Relaxed surfaces of Sc2NbB5 (Cmcm)

Miller indices refer to the conventional cell with roughly a = 3.4 Å, b = 31.3 Å, c = 3.1 Å. A slab's termination, or an adsorbate's site, needn't be the most stable one. Unless it was free, the lattice is the bulk crystal's, which may come from another functional.

A (010) slab (10 B, 2 Nb and 4 Sc atoms, net moment 0.3 μB), relaxed in r2SCAN:
16
Lattice="3.1145 0 0 0 3.4258 0 0 0 28.3837" pbc="T T F"
Sc 2.336 0 7.495
B 0.779 1.713 8.369
B 2.336 1.713 9.234
Nb 0.779 0 10.119
B 2.336 1.713 11.041
B 0.779 1.713 11.94
Sc 2.336 0 12.822
B 0.779 1.713 13.748
B 2.336 1.713 14.636
Sc 0.779 0 15.561
B 2.336 1.713 16.444
B 0.779 1.713 17.343
Nb 2.336 0 18.264
B 0.779 1.713 19.15
B 2.336 1.713 20.015
Sc 0.779 0 20.889
